Relaxed structures from a DFT study of the fcc Cu(111) / C11b Re2Al(103) junction

They can include metastable forms and reference structures, such as a clean host or a free molecule. Learned potentials proposed many of the starting structures, and made any amorphous part.

The stack (Al25Cu90Re50), relaxed in r2SCAN under constraints:
165
Lattice="6.7041 0 0 3.0901 14.7223 0 0 0 33" pbc="T T F"
Cu 3.863 0.42 6.5
Cu 6.269 1.238 6.5
Cu 1.972 2.056 6.5
Cu 4.378 2.874 6.5
Cu 6.784 3.692 6.5
Cu 2.487 4.51 6.5
Cu 4.893 5.328 6.5
Cu 7.299 6.146 6.5
Cu 3.002 6.964 6.5
Cu 5.408 7.782 6.5
Cu 7.814 8.599 6.5
Cu 3.517 9.417 6.5
Cu 5.923 10.235 6.5
Cu 8.329 11.053 6.5
Cu 4.032 11.871 6.5
Cu 6.438 12.689 6.5
Cu 8.844 13.507 6.5
Cu 4.547 14.325 6.5
Cu 5.291 0.173 8.571
Cu 0.993 0.991 8.571
Cu 3.399 1.809 8.571
Cu 5.806 2.626 8.571
Cu 1.508 3.444 8.571
Cu 3.914 4.262 8.571
Cu 6.321 5.08 8.571
Cu 2.023 5.898 8.571
Cu 4.429 6.716 8.571
Cu 6.836 7.534 8.571
Cu 2.538 8.352 8.571
Cu 4.944 9.17 8.571
Cu 7.351 9.988 8.571
Cu 3.053 10.806 8.571
Cu 5.459 11.623 8.571
Cu 7.866 12.441 8.571
Cu 3.568 13.259 8.571
Cu 5.974 14.077 8.571
Cu 2.435 0.75 10.639
Cu 0.553 2.387 10.634
Cu 2.955 3.207 10.646
Cu 5.353 4.024 10.645
Cu 1.058 4.847 10.63
Cu 3.448 5.663 10.638
Cu 5.851 6.479 10.627
Cu 1.546 7.298 10.635
Cu 3.942 8.109 10.641
Cu 6.352 8.922 10.63
Cu 2.048 9.737 10.635
Cu 4.45 10.553 10.633
Cu 6.862 11.37 10.624
Cu 2.569 12.188 10.618
Cu 4.98 13.011 10.626
Cu 7.393 13.834 10.635
Cu 3.112 14.652 10.625
Cu 4.839 1.57 10.655
Cu 3.893 0.498 12.737
Cu 6.332 1.319 12.697
Cu 2.039 2.137 12.718
Cu 4.423 2.965 12.745
Cu 6.832 3.781 12.688
Cu 2.503 4.605 12.722
Cu 4.868 5.435 12.695
Cu 7.258 6.245 12.699
Cu 2.918 7.061 12.728
Cu 5.317 7.874 12.701
Cu 7.718 8.685 12.736
Cu 3.41 9.496 12.734
Cu 5.83 10.301 12.69
Cu 8.259 11.123 12.689
Cu 3.973 11.939 12.691
Cu 6.4 12.752 12.681
Cu 8.849 13.584 12.665
Cu 4.577 14.4 12.697
Cu 6.304 5.135 14.717
Cu 5.378 11.716 14.742
Cu 7.863 12.55 14.698
Cu 5.463 0.227 14.753
Cu 1.205 1.049 14.804
Cu 6.017 2.688 14.771
Cu 1.672 3.491 14.804
Cu 4.008 4.346 14.818
Cu 1.925 5.951 14.825
Cu 4.258 6.807 14.777
Cu 6.615 7.605 14.807
Cu 4.74 9.273 14.791
Cu 7.174 10.122 14.791
Cu 2.933 10.929 14.822
Cu 3.639 13.352 14.759
Cu 6.098 14.129 14.814
Cu 3.653 1.864 14.894
Cu 2.313 8.447 14.881
Re 4.207 0.212 17.028
Re 6.566 1.233 16.997
Al 2.349 2.199 16.978
Re 4.83 3.169 17.029
Re 7.202 4.185 17.002
Al 3.012 5.16 16.974
Re 5.508 6.136 16.968
Re 7.865 7.134 17.04
Al 3.664 8.098 16.972
Re 6.138 9.059 16.977
Re 8.488 10.064 17.037
Al 4.265 11.024 16.96
Re 6.727 11.974 16.96
Re 9.07 13.009 16.991
Al 4.836 13.969 16.963
Re 6.828 2.72 19.117
Re 7.468 5.667 19.131
Re 8.701 11.546 19.131
Re 9.294 14.485 19.118
Re 1.889 0.77 19.16
Al 4.35 1.743 19.169
Re 2.521 3.723 19.162
Al 4.986 4.704 19.152
Re 3.166 6.667 19.162
Al 5.618 7.639 19.152
Re 8.093 8.61 19.151
Re 3.789 9.606 19.161
Al 6.23 10.585 19.153
Re 4.381 12.547 19.154
Al 6.827 13.509 19.156
Re 3.898 0.315 21.333
Al 6.359 1.288 21.3
Re 2.117 2.261 21.301
Re 4.521 3.263 21.332
Al 6.982 4.232 21.304
Re 2.741 5.208 21.304
Re 5.146 6.207 21.33
Al 7.605 7.178 21.314
Re 3.361 8.153 21.308
Re 5.763 9.151 21.331
Al 8.221 10.126 21.314
Re 3.974 11.094 21.305
Re 6.374 12.095 21.332
Al 8.833 13.067 21.306
Re 4.586 14.036 21.302
Al 1.658 0.832 23.486
Re 4.117 1.804 23.469
Re 6.521 2.804 23.502
Al 2.276 3.776 23.486
Re 4.735 4.748 23.469
Re 7.139 5.748 23.502
Al 2.894 6.721 23.486
Re 5.353 7.693 23.469
Re 7.757 8.693 23.502
Al 3.512 9.665 23.486
Re 5.971 10.637 23.469
Re 8.375 11.637 23.502
Al 4.13 12.61 23.486
Re 6.589 13.582 23.469
Re 8.993 14.582 23.502
Re 6.112 1.347 25.64
Re 6.73 4.291 25.64
Re 7.348 7.236 25.64
Re 7.966 10.18 25.64
Re 8.584 13.125 25.64
Al 3.652 0.375 25.657
Re 1.811 2.347 25.673
Al 4.27 3.319 25.657
Re 2.429 5.291 25.673
Al 4.888 6.264 25.657
Re 3.047 8.236 25.673
Al 5.506 9.208 25.657
Re 3.665 11.18 25.673
Al 6.124 12.153 25.657
Re 4.283 14.125 25.673

The stack (Al25Cu90Re50), relaxed in r2SCAN under constraints:
165
Lattice="6.7041 0 0 3.0901 14.7223 0 0 0 33" pbc="T T F"
Cu 3.863 0.42 6.5
Cu 6.269 1.238 6.5
Cu 1.972 2.056 6.5
Cu 4.378 2.874 6.5
Cu 6.784 3.692 6.5
Cu 2.487 4.51 6.5
Cu 4.893 5.328 6.5
Cu 7.299 6.146 6.5
Cu 3.002 6.964 6.5
Cu 5.408 7.782 6.5
Cu 7.814 8.599 6.5
Cu 3.517 9.417 6.5
Cu 5.923 10.235 6.5
Cu 8.329 11.053 6.5
Cu 4.032 11.871 6.5
Cu 6.438 12.689 6.5
Cu 8.844 13.507 6.5
Cu 4.547 14.325 6.5
Cu 5.291 0.173 8.571
Cu 0.993 0.991 8.571
Cu 3.399 1.809 8.571
Cu 5.806 2.626 8.571
Cu 1.508 3.444 8.571
Cu 3.914 4.262 8.571
Cu 6.321 5.08 8.571
Cu 2.023 5.898 8.571
Cu 4.429 6.716 8.571
Cu 6.836 7.534 8.571
Cu 2.538 8.352 8.571
Cu 4.944 9.17 8.571
Cu 7.351 9.988 8.571
Cu 3.053 10.806 8.571
Cu 5.459 11.623 8.571
Cu 7.866 12.441 8.571
Cu 3.568 13.259 8.571
Cu 5.974 14.077 8.571
Cu 2.424 0.746 10.626
Cu 4.844 1.567 10.623
Cu 0.556 2.384 10.628
Cu 2.957 3.203 10.641
Cu 5.365 4.019 10.629
Cu 1.067 4.84 10.634
Cu 3.455 5.66 10.637
Cu 5.859 6.476 10.629
Cu 1.548 7.3 10.641
Cu 3.943 8.114 10.629
Cu 6.351 8.927 10.645
Cu 8.742 9.745 10.644
Cu 4.45 10.557 10.631
Cu 6.861 11.372 10.646
Cu 9.259 12.188 10.638
Cu 4.971 13.007 10.623
Cu 7.391 13.828 10.625
Cu 3.1 14.647 10.625
Cu 3.875 0.524 12.669
Cu 6.311 1.343 12.692
Cu 2.028 2.147 12.736
Cu 4.426 2.958 12.708
Cu 6.835 3.766 12.705
Cu 2.527 4.575 12.746
Cu 4.894 5.388 12.687
Cu 7.284 6.196 12.704
Cu 2.945 7.023 12.718
Cu 5.322 7.848 12.689
Cu 3.404 9.497 12.705
Cu 5.819 10.317 12.717
Cu 3.943 11.959 12.694
Cu 6.376 12.784 12.678
Cu 8.819 13.612 12.702
Cu 4.539 14.428 12.691
Cu 7.721 8.666 12.753
Cu 8.241 11.14 12.759
Cu 4.936 1.536 14.747
Cu 5.862 6.484 14.719
Cu 4.847 13.025 14.748
Cu 7.326 13.852 14.71
Cu 2.48 0.721 14.802
Cu 0.686 2.373 14.806
Cu 5.522 4.021 14.783
Cu 1.198 4.828 14.818
Cu 3.559 5.681 14.836
Cu 8.174 7.286 14.828
Cu 3.779 8.147 14.775
Cu 6.108 8.938 14.806
Cu 4.208 10.597 14.796
Cu 6.635 11.431 14.809
Cu 9.103 12.247 14.85
Cu 3.113 14.665 14.774
Cu 3.144 3.184 14.893
Cu 8.497 9.769 14.895
Al 1.213 0.511 16.966
Re 3.671 1.476 17.018
Re 6.032 2.494 16.994
Al 1.809 3.46 16.981
Re 4.283 4.425 17.035
Re 6.659 5.444 17.002
Al 2.467 6.417 16.979
Re 4.961 7.397 16.972
Re 7.317 8.395 17.043
Al 3.12 9.364 16.975
Re 5.596 10.325 16.985
Al 3.728 12.289 16.968
Re 6.189 13.245 16.967
Re 8.535 14.274 17.001
Re 7.943 11.333 17.051
Re 5.664 1.027 19.123
Re 6.284 3.98 19.119
Re 6.923 6.929 19.133
Re 8.161 12.813 19.142
Al 3.197 0.055 19.16
Re 1.348 2.033 19.164
Al 3.807 3.003 19.173
Re 1.976 4.984 19.167
Al 4.442 5.966 19.156
Re 2.62 7.93 19.167
Al 5.074 8.902 19.156
Re 7.55 9.872 19.156
Re 3.246 10.87 19.168
Al 5.691 11.849 19.159
Re 3.843 13.812 19.159
Re 0.953 0.579 21.307
Re 3.354 1.58 21.338
Al 5.815 2.552 21.305
Re 1.572 3.524 21.306
Re 3.976 4.526 21.337
Al 6.438 5.495 21.308
Re 2.197 6.471 21.308
Re 4.601 7.471 21.335
Al 7.061 8.44 21.319
Re 2.818 9.416 21.313
Re 5.22 10.415 21.337
Al 7.679 11.39 21.321
Re 3.432 12.359 21.311
Re 5.832 13.359 21.337
Al 8.291 14.332 21.313
Re 2.953 0.124 23.475
Re 5.357 1.124 23.508
Al 1.112 2.096 23.491
Re 3.571 3.068 23.475
Re 5.975 4.068 23.508
Al 1.73 5.04 23.491
Re 4.189 6.013 23.475
Re 6.593 7.013 23.508
Al 2.348 7.985 23.491
Re 4.807 8.957 23.475
Re 7.211 9.957 23.508
Al 2.966 10.929 23.491
Re 5.425 11.902 23.475
Re 7.829 12.902 23.508
Al 3.584 13.874 23.491
Re 5.566 2.611 25.646
Re 6.184 5.556 25.646
Re 6.802 8.5 25.646
Re 7.42 11.444 25.646
Re 8.038 14.389 25.646
Re 0.647 0.667 25.679
Al 3.107 1.639 25.662
Re 1.265 3.611 25.679
Al 3.725 4.583 25.662
Re 1.883 6.556 25.679
Al 4.343 7.528 25.662
Re 2.501 9.5 25.679
Al 4.961 10.472 25.662
Re 3.119 12.444 25.679
Al 5.579 13.417 25.662

The stack (Al25Cu89Re50), relaxed in r2SCAN under constraints:
164
Lattice="6.7041 0 0 3.0901 14.7223 0 0 0 33" pbc="T T F"
Cu 3.863 0.42 6.5
Cu 6.269 1.238 6.5
Cu 1.972 2.056 6.5
Cu 4.378 2.874 6.5
Cu 6.784 3.692 6.5
Cu 2.487 4.51 6.5
Cu 4.893 5.328 6.5
Cu 7.299 6.146 6.5
Cu 3.002 6.964 6.5
Cu 5.408 7.782 6.5
Cu 7.814 8.599 6.5
Cu 3.517 9.417 6.5
Cu 5.923 10.235 6.5
Cu 8.329 11.053 6.5
Cu 4.032 11.871 6.5
Cu 6.438 12.689 6.5
Cu 8.844 13.507 6.5
Cu 4.547 14.325 6.5
Cu 5.291 0.173 8.571
Cu 0.993 0.991 8.571
Cu 3.399 1.809 8.571
Cu 5.806 2.626 8.571
Cu 1.508 3.444 8.571
Cu 3.914 4.262 8.571
Cu 6.321 5.08 8.571
Cu 2.023 5.898 8.571
Cu 4.429 6.716 8.571
Cu 6.836 7.534 8.571
Cu 2.538 8.352 8.571
Cu 4.944 9.17 8.571
Cu 7.351 9.988 8.571
Cu 3.053 10.806 8.571
Cu 5.459 11.623 8.571
Cu 7.866 12.441 8.571
Cu 3.568 13.259 8.571
Cu 5.974 14.077 8.571
Cu 4.855 1.567 10.628
Cu 0.548 2.383 10.641
Cu 2.944 3.201 10.633
Cu 5.348 4.028 10.627
Cu 1.032 4.84 10.633
Cu 3.437 5.656 10.627
Cu 5.833 6.476 10.642
Cu 1.528 7.279 10.636
Cu 3.939 8.093 10.628
Cu 6.34 8.909 10.626
Cu 2.044 9.726 10.624
Cu 4.454 10.547 10.636
Cu 6.874 11.361 10.61
Cu 2.589 12.184 10.64
Cu 7.424 13.827 10.623
Cu 3.127 14.644 10.645
Cu 2.436 0.738 10.653
Cu 4.996 13.002 10.656
Cu 3.953 0.484 12.681
Cu 6.347 1.298 12.713
Cu 2.016 2.134 12.718
Cu 4.41 2.961 12.676
Cu 6.767 3.779 12.709
Cu 2.431 4.609 12.682
Cu 4.817 5.423 12.712
Cu 7.184 6.232 12.734
Cu 2.89 7.041 12.705
Cu 5.292 7.875 12.744
Cu 7.711 8.656 12.707
Cu 3.413 9.467 12.685
Cu 5.865 10.291 12.674
Cu 8.308 11.092 12.684
Cu 6.502 12.745 12.664
Cu 8.915 13.549 12.718
Cu 4.004 11.884 12.761
Cu 4.612 14.37 12.757
Cu 3.608 1.833 14.725
Cu 3.805 4.295 14.729
Cu 7.28 10.065 14.743
Cu 5.607 11.724 14.68
Cu 5.588 0.168 14.815
Cu 5.92 2.639 14.78
Cu 1.508 3.507 14.764
Cu 6.147 5.125 14.833
Cu 1.806 5.979 14.785
Cu 4.19 6.826 14.807
Cu 2.351 8.474 14.777
Cu 4.66 9.471 14.783
Cu 8.189 12.362 14.796
Cu 6.299 14.078 14.762
Cu 1.293 1.026 14.867
Cu 6.588 7.664 14.86
Cu 3.832 13.256 14.855
Al 6.736 1.53 16.949
Al 7.39 4.492 16.946
Al 8.02 7.418 16.943
Al 8.64 10.347 16.857
Re 4.383 11.279 16.923
Re 4.238 0.57 16.982
Re 2.518 2.516 16.972
Re 4.883 3.514 16.987
Re 3.171 5.465 16.952
Re 5.524 6.456 17.018
Re 3.784 8.385 16.959
Re 6.142 9.389 16.97
Re 6.748 12.337 16.956
Al 9.211 13.303 16.952
Re 4.971 14.262 17.004
Re 6.265 0.099 19.133
Al 2.023 1.077 19.129
Re 4.502 2.05 19.097
Re 6.898 3.049 19.134
Al 2.654 4.026 19.123
Re 5.134 4.993 19.114
Re 7.535 5.991 19.136
Al 3.28 6.965 19.132
Re 5.757 7.938 19.112
Re 8.151 8.936 19.121
Al 3.888 9.914 19.123
Re 6.358 10.868 19.077
Re 8.742 11.867 19.122
Al 4.489 12.825 19.114
Re 6.962 13.812 19.086
Al 4.028 0.609 21.271
Re 6.491 1.585 21.273
Re 2.191 2.586 21.3
Al 4.652 3.556 21.28
Re 7.114 4.533 21.276
Re 2.813 5.531 21.301
Al 5.273 6.506 21.284
Re 7.731 7.479 21.274
Re 3.428 8.477 21.301
Al 5.887 9.452 21.277
Re 8.344 10.418 21.269
Re 4.041 11.418 21.298
Al 6.5 12.387 21.269
Re 8.959 13.359 21.269
Re 4.657 14.36 21.299
Re 1.784 1.126 23.437
Re 2.402 4.07 23.437
Re 3.02 7.015 23.437
Re 3.638 9.959 23.437
Re 4.256 12.904 23.437
Al 6.029 0.154 23.454
Re 4.187 2.126 23.47
Al 6.647 3.098 23.454
Re 4.805 5.07 23.47
Al 7.265 6.043 23.454
Re 5.424 8.015 23.47
Al 7.883 8.987 23.454
Re 6.042 10.959 23.47
Al 8.501 11.932 23.454
Re 6.66 13.904 23.47
Re 3.778 0.669 25.608
Re 6.182 1.669 25.641
Al 1.937 2.641 25.625
Re 4.397 3.613 25.608
Re 6.8 4.613 25.641
Al 2.555 5.586 25.625
Re 5.015 6.558 25.608
Re 7.418 7.558 25.641
Al 3.173 8.53 25.625
Re 5.633 9.502 25.608
Re 8.036 10.502 25.641
Al 3.791 11.474 25.625
Re 6.251 12.447 25.608
Re 8.654 13.447 25.641
Al 4.409 14.419 25.625

The stack (Al25Cu87Re50), relaxed in r2SCAN under constraints:
162
Lattice="6.7041 0 0 3.0901 14.7223 0 0 0 33" pbc="T T F"
Cu 3.863 0.42 6.5
Cu 6.269 1.238 6.5
Cu 1.972 2.056 6.5
Cu 4.378 2.874 6.5
Cu 6.784 3.692 6.5
Cu 2.487 4.51 6.5
Cu 4.893 5.328 6.5
Cu 7.299 6.146 6.5
Cu 3.002 6.964 6.5
Cu 5.408 7.782 6.5
Cu 7.814 8.599 6.5
Cu 3.517 9.417 6.5
Cu 5.923 10.235 6.5
Cu 8.329 11.053 6.5
Cu 4.032 11.871 6.5
Cu 6.438 12.689 6.5
Cu 8.844 13.507 6.5
Cu 4.547 14.325 6.5
Cu 5.291 0.173 8.571
Cu 0.993 0.991 8.571
Cu 3.399 1.809 8.571
Cu 5.806 2.626 8.571
Cu 1.508 3.444 8.571
Cu 3.914 4.262 8.571
Cu 6.321 5.08 8.571
Cu 2.023 5.898 8.571
Cu 4.429 6.716 8.571
Cu 6.836 7.534 8.571
Cu 2.538 8.352 8.571
Cu 4.944 9.17 8.571
Cu 7.351 9.988 8.571
Cu 3.053 10.806 8.571
Cu 5.459 11.623 8.571
Cu 7.866 12.441 8.571
Cu 3.568 13.259 8.571
Cu 5.974 14.077 8.571
Cu 2.425 0.736 10.623
Cu 4.855 1.56 10.617
Cu 0.574 2.381 10.636
Cu 5.392 4.015 10.637
Cu 1.098 4.829 10.639
Cu 3.485 5.657 10.644
Cu 5.884 6.478 10.618
Cu 1.57 7.297 10.627
Cu 3.952 8.126 10.623
Cu 6.35 8.938 10.631
Cu 6.85 11.373 10.649
Cu 2.557 12.186 10.646
Cu 4.963 12.996 10.627
Cu 7.385 13.817 10.611
Cu 3.105 14.645 10.615
Cu 2.977 3.196 10.658
Cu 8.746 9.749 10.656
Cu 4.44 10.561 10.651
Cu 3.896 0.491 12.642
Cu 6.357 1.31 12.684
Cu 4.509 2.923 12.717
Cu 6.941 3.743 12.738
Cu 5.01 5.4 12.694
Cu 7.377 6.189 12.676
Cu 3.011 7.047 12.697
Cu 5.349 7.852 12.654
Cu 7.713 8.646 12.706
Cu 5.78 10.32 12.734
Cu 8.203 11.157 12.75
Cu 6.353 12.798 12.685
Cu 8.81 13.622 12.669
Cu 4.534 14.393 12.685
Cu 2.081 2.094 12.759
Cu 2.638 4.579 12.781
Cu 3.382 9.501 12.756
Cu 3.916 11.969 12.752
Cu 5.012 1.197 14.71
Cu 5.552 4.062 14.726
Cu 6.325 6.987 14.716
Cu 7.162 9.959 14.733
Cu 7.707 12.854 14.72
Cu 2.696 0.119 14.766
Cu 0.696 2.164 14.819
Cu 3.158 3.1 14.8
Cu 1.286 5.007 14.82
Cu 3.831 5.989 14.783
Cu 2.148 8.014 14.823
Cu 4.72 8.994 14.767
Cu 2.862 10.925 14.837
Cu 5.339 11.86 14.77
Cu 3.342 13.883 14.814
Al 0.763 0.591 16.822
Al 1.372 3.517 16.844
Al 1.976 6.462 16.806
Re 4.443 7.447 16.837
Re 6.818 8.449 16.842
Al 2.606 9.422 16.836
Al 3.232 12.377 16.837
Re 8.08 14.348 16.841
Re 3.223 1.543 16.86
Re 5.6 2.555 16.867
Re 3.828 4.489 16.87
Re 6.198 5.495 16.856
Re 5.064 10.402 16.865
Re 7.447 11.404 16.857
Re 5.695 13.338 16.853
Al 2.707 0.135 19.013
Re 5.179 1.102 18.984
Re 0.868 2.104 19.032
Al 3.322 3.076 19.017
Re 5.795 4.048 18.987
Re 1.485 5.052 19.027
Al 3.941 6.03 19.005
Re 6.416 6.995 18.972
Re 2.104 7.995 19.022
Al 4.561 8.966 19.004
Re 7.037 9.938 18.976
Re 2.727 10.942 19.029
Al 5.183 11.92 19.013
Re 7.659 12.887 18.977
Re 3.345 13.888 19.029
Re 0.466 0.648 21.17
Re 2.868 1.648 21.191
Al 5.328 2.62 21.165
Re 1.085 3.594 21.168
Re 3.487 4.595 21.189
Al 5.947 5.567 21.161
Re 1.703 6.539 21.164
Re 4.106 7.538 21.186
Al 6.565 8.51 21.159
Re 2.322 9.482 21.164
Re 4.725 10.481 21.187
Al 7.184 11.454 21.159
Re 2.94 12.426 21.167
Re 5.342 13.426 21.189
Al 7.801 14.397 21.164
Re 2.464 0.191 23.327
Al 0.623 2.163 23.344
Re 3.082 3.135 23.327
Al 1.241 5.107 23.344
Re 3.7 6.08 23.327
Al 1.859 8.052 23.344
Re 4.318 9.024 23.327
Al 2.477 10.996 23.344
Re 4.936 11.968 23.327
Al 3.095 13.941 23.344
Re 4.867 1.191 23.36
Re 5.486 4.135 23.36
Re 6.104 7.079 23.36
Re 6.722 10.024 23.36
Re 7.34 12.968 23.36
Re 0.158 0.733 25.531
Al 2.617 1.706 25.515
Re 5.077 2.678 25.498
Re 0.776 3.678 25.531
Al 3.235 4.65 25.515
Re 5.695 5.622 25.498
Re 1.394 6.622 25.531
Al 3.853 7.595 25.515
Re 6.313 8.567 25.498
Re 2.012 9.567 25.531
Al 4.471 10.539 25.515
Re 6.931 11.511 25.498
Re 2.63 12.511 25.531
Al 5.089 13.484 25.515
Re 7.549 14.456 25.498

The stack (Al25Cu88Re50), relaxed in r2SCAN under constraints:
163
Lattice="6.7041 0 0 3.0901 14.7223 0 0 0 33" pbc="T T F"
Cu 3.863 0.42 6.5
Cu 6.269 1.238 6.5
Cu 1.972 2.056 6.5
Cu 4.378 2.874 6.5
Cu 6.784 3.692 6.5
Cu 2.487 4.51 6.5
Cu 4.893 5.328 6.5
Cu 7.299 6.146 6.5
Cu 3.002 6.964 6.5
Cu 5.408 7.782 6.5
Cu 7.814 8.599 6.5
Cu 3.517 9.417 6.5
Cu 5.923 10.235 6.5
Cu 8.329 11.053 6.5
Cu 4.032 11.871 6.5
Cu 6.438 12.689 6.5
Cu 8.844 13.507 6.5
Cu 4.547 14.325 6.5
Cu 5.291 0.173 8.571
Cu 0.993 0.991 8.571
Cu 3.399 1.809 8.571
Cu 5.806 2.626 8.571
Cu 1.508 3.444 8.571
Cu 3.914 4.262 8.571
Cu 6.321 5.08 8.571
Cu 2.023 5.898 8.571
Cu 4.429 6.716 8.571
Cu 6.836 7.534 8.571
Cu 2.538 8.352 8.571
Cu 4.944 9.17 8.571
Cu 7.351 9.988 8.571
Cu 3.053 10.806 8.571
Cu 5.459 11.623 8.571
Cu 7.866 12.441 8.571
Cu 3.568 13.259 8.571
Cu 5.974 14.077 8.571
Cu 2.422 0.725 10.645
Cu 4.807 1.549 10.632
Cu 0.517 2.365 10.608
Cu 2.917 3.188 10.63
Cu 5.321 4.018 10.614
Cu 1.047 4.845 10.617
Cu 3.45 5.661 10.644
Cu 5.869 6.484 10.636
Cu 6.384 8.919 10.644
Cu 2.083 9.732 10.63
Cu 4.485 10.55 10.635
Cu 6.882 11.37 10.622
Cu 2.596 12.187 10.613
Cu 5.008 13.006 10.634
Cu 3.107 14.63 10.633
Cu 1.575 7.299 10.651
Cu 3.976 8.107 10.663
Cu 7.404 13.821 10.653
Cu 6.764 3.755 12.606
Cu 8.309 11.132 12.641
Cu 6.217 1.259 12.669
Cu 1.912 2.068 12.693
Cu 4.337 2.921 12.69
Cu 2.491 4.571 12.69
Cu 4.921 5.442 12.681
Cu 7.327 6.252 12.704
Cu 7.808 8.72 12.75
Cu 3.497 9.54 12.747
Cu 5.902 10.323 12.711
Cu 4.034 11.935 12.682
Cu 8.836 13.522 12.722
Cu 4.532 14.343 12.739
Cu 3.838 0.44 12.782
Cu 3.01 7.064 12.758
Cu 5.405 7.909 12.756
Cu 6.428 12.719 12.753
Cu 6.865 2.48 14.679
Cu 4.499 4.227 14.749
Cu 6.716 4.989 14.713
Cu 2.711 11.717 14.742
Cu 2.309 0.713 14.838
Cu 4.621 1.661 14.826
Cu 2.376 3.258 14.778
Cu 2.29 5.818 14.813
Cu 4.568 6.765 14.81
Cu 6.915 7.617 14.801
Cu 2.59 8.497 14.807
Cu 7.302 10.401 14.775
Cu 5.006 12.761 14.842
Cu 7.431 13.641 14.835
Cu 9.738 14.608 14.75
Cu 4.892 9.516 14.852
Al 4.997 11.104 16.841
Re 5.022 0.27 16.939
Re 0.701 1.28 16.917
Al 3.181 2.248 16.9
Re 5.632 3.239 16.887
Re 1.266 4.225 16.921
Al 3.731 5.221 16.896
Re 6.199 6.176 16.914
Al 4.343 8.142 16.906
Re 6.813 9.126 16.915
Re 2.507 10.123 16.878
Re 7.482 12.035 16.87
Re 3.166 13.072 16.899
Al 5.659 14.022 16.911
Re 1.835 7.185 16.951
Re 0.885 2.772 19.041
Re 2.116 8.677 19.039
Re 2.741 11.605 19.015
Re 3.356 14.552 19.037
Re 2.664 0.83 19.084
Al 5.118 1.815 19.067
Re 3.274 3.777 19.08
Al 5.724 4.745 19.069
Re 1.491 5.714 19.053
Re 3.885 6.72 19.088
Al 6.344 7.694 19.076
Re 4.513 9.668 19.076
Al 6.966 10.651 19.06
Re 5.13 12.606 19.078
Al 7.587 13.566 19.062
Re 4.656 0.37 21.244
Al 0.411 1.341 21.219
Re 2.872 2.315 21.224
Re 5.273 3.316 21.246
Al 1.029 4.283 21.225
Re 3.489 5.262 21.224
Re 5.892 6.261 21.246
Al 1.648 7.238 21.222
Re 4.108 8.21 21.221
Re 6.512 9.209 21.243
Al 2.267 10.184 21.216
Re 4.725 11.15 21.219
Re 7.13 12.15 21.242
Al 2.883 13.12 21.213
Re 5.343 14.092 21.223
Al 2.413 0.884 23.4
Re 4.873 1.856 23.384
Re 7.276 2.856 23.416
Al 3.031 3.829 23.4
Re 5.491 4.801 23.384
Re 7.894 5.801 23.416
Al 3.649 6.773 23.4
Re 6.109 7.745 23.384
Re 8.512 8.745 23.416
Al 4.267 9.718 23.4
Re 6.727 10.69 23.384
Re 9.13 11.69 23.416
Al 4.885 12.662 23.4
Re 7.345 13.634 23.384
Re 9.748 14.634 23.416
Al 4.408 0.427 25.571
Re 6.867 1.399 25.555
Re 2.567 2.399 25.588
Al 5.026 3.372 25.571
Re 7.485 4.344 25.555
Re 3.185 5.344 25.588
Al 5.644 6.316 25.571
Re 8.103 7.288 25.555
Re 3.803 8.288 25.588
Al 6.262 9.261 25.571
Re 8.721 10.233 25.555
Re 4.421 11.233 25.588
Al 6.88 12.205 25.571
Re 9.339 13.177 25.555
Re 5.039 14.177 25.588
